Relaxed surfaces of TaZr3C4 (C2/m)

Miller indices refer to the conventional cell with roughly a = 10.9 Å, b = 3.3 Å, c = 5.7 Å, beta = 100.0°. A slab's termination, or an adsorbate's site, needn't be the most stable one. Unless it was free, the lattice is the bulk crystal's, which may come from another functional.

A (31-1) slab (16 C, 4 Ta and 12 Zr atoms), relaxed in r2SCAN:
32
Lattice="6.5634 0 0 3.2779 6.5634 0 0 0 22.0691" pbc="T T F"
C 3.334 3.341 7.538
C 6.501 3.329 7.542
C 6.497 6.521 7.533
Zr 1.634 1.624 7.605
Zr 4.924 1.659 7.635
Zr 8.204 4.928 7.602
C 3.321 6.524 7.614
Ta 4.91 4.925 7.756
C 1.603 1.611 9.841
C 4.886 4.951 9.822
C 8.242 4.96 9.846
Zr 3.293 0.009 9.892
Ta 6.544 0.013 9.893
C 4.961 1.604 9.897
Zr 3.277 3.26 9.903
Zr 6.569 3.283 9.895
C 3.322 0.027 12.228
C 6.528 0.033 12.172
Zr 1.632 1.629 12.177
Ta 4.944 1.625 12.176
C 6.524 3.241 12.224
C 3.316 3.25 12.247
Zr 4.926 4.941 12.166
Zr 8.197 4.918 12.174
Ta 3.293 3.276 14.313
Zr 3.279 6.542 14.434
Zr 3.291 0.014 14.464
C 1.705 1.68 14.536
C 4.882 1.677 14.456
Zr 6.562 3.273 14.467
C 4.869 4.86 14.531
C 8.265 4.872 14.527

A (31-1) slab with H added as an adsorbate (16 C, 1 H, 4 Ta and 12 Zr atoms), relaxed in r2SCAN with the first 16 atoms held:
33
Lattice="6.5634 0 0 3.2779 6.5634 0 0 0 22.0691" pbc="T T F"
C 3.334 3.341 6.288
C 6.501 3.329 6.292
C 6.497 6.521 6.283
Zr 1.634 1.624 6.355
Zr 4.924 1.659 6.385
Zr 8.204 4.928 6.352
C 3.321 6.524 6.364
Ta 4.91 4.925 6.506
Zr 3.293 0.009 8.642
Ta 6.544 0.013 8.643
C 1.603 1.611 8.591
C 4.961 1.604 8.647
Zr 6.569 3.283 8.645
C 4.886 4.951 8.572
C 8.242 4.96 8.596
Zr 3.277 3.26 8.653
C 6.529 0.026 10.924
Zr 1.633 1.623 10.901
Ta 4.949 1.621 10.905
Zr 4.923 4.943 10.914
Zr 8.195 4.914 10.913
C 3.319 0.021 10.98
C 3.31 3.25 11.006
C 6.52 3.242 10.98
Ta 3.25 3.234 13.048
Zr 3.312 0.033 13.187
Zr 6.529 0.01 13.153
C 4.87 1.665 13.208
Zr 6.588 3.247 13.193
C 1.697 1.686 13.282
C 4.856 4.86 13.343
C 8.25 4.867 13.259
H 5.235 4.947 14.403

A (31-1) slab (20 C, 5 Ta and 15 Zr atoms), relaxed in r2SCAN:
40
Lattice="6.5634 0 0 3.2779 6.5634 0 0 0 24.3903" pbc="T T F"
C 6.498 6.521 7.542
Zr 1.634 1.626 7.616
Zr 4.923 1.659 7.643
C 3.333 3.338 7.553
C 6.501 3.332 7.552
Zr 8.205 4.93 7.615
C 3.322 6.525 7.62
Ta 4.91 4.929 7.763
C 1.603 1.614 9.836
C 4.886 4.955 9.817
C 8.242 4.959 9.844
Zr 3.295 0.008 9.906
Ta 6.543 0.017 9.911
C 4.961 1.604 9.888
Zr 3.276 3.262 9.923
Zr 6.572 3.284 9.905
C 6.53 0.029 12.138
C 3.326 0.032 12.195
Zr 1.643 1.638 12.195
Ta 4.925 1.638 12.195
C 6.523 3.244 12.195
Zr 4.916 4.931 12.191
Zr 8.211 4.908 12.199
C 3.32 3.246 12.252
Zr 0.01 0.014 14.467
C 4.889 1.672 14.503
Ta 3.307 3.258 14.479
Zr 6.554 3.268 14.484
C 4.885 4.879 14.546
Zr 6.556 6.555 14.485
C 1.683 1.662 14.554
C 8.241 4.884 14.573
Ta 8.217 4.91 16.627
Zr 4.926 1.616 16.747
Zr 1.652 1.649 16.774
C 3.242 3.314 16.77
C 6.629 3.318 16.848
Zr 4.923 4.909 16.775
C 6.627 6.507 16.839
C 9.794 6.501 16.837

A (101) slab (20 C, 5 Ta and 15 Zr atoms), relaxed in r2SCAN:
40
Lattice="3.2795 0 0 0 13.1432 0 0 0 24.3926" pbc="T T F"
C 0 13.124 7.53
Zr 1.64 1.653 7.607
C 0 3.317 7.607
Zr 1.64 4.971 7.634
C 0 6.671 7.582
C 0 9.744 7.577
Zr 1.64 11.46 7.633
Ta 1.64 8.21 7.785
C 1.64 1.716 9.825
C 1.64 4.866 9.842
C 1.64 8.208 9.834
Zr 0 0.019 9.878
Ta 0 3.288 9.877
Zr 0 9.884 9.941
C 1.64 11.503 9.891
Zr 0 6.533 9.951
C 0 3.277 12.115
Zr 1.64 1.631 12.167
Zr 1.64 4.929 12.196
Zr 1.64 8.226 12.226
C 0 9.931 12.218
Ta 1.64 11.5 12.196
C 0 13.07 12.175
C 0 6.58 12.278
Zr 0 3.324 14.442
Ta 0 6.57 14.516
Zr 0 9.838 14.514
C 1.64 11.497 14.502
Zr 0 13.116 14.451
C 1.64 1.649 14.559
C 1.64 4.992 14.55
C 1.64 8.141 14.568
Ta 1.64 1.647 16.607
C 0 0.113 16.815
C 0 3.186 16.811
Zr 1.64 4.886 16.759
C 0 6.541 16.786
Zr 1.64 8.204 16.786
Zr 1.64 11.54 16.759
C 0 9.876 16.863
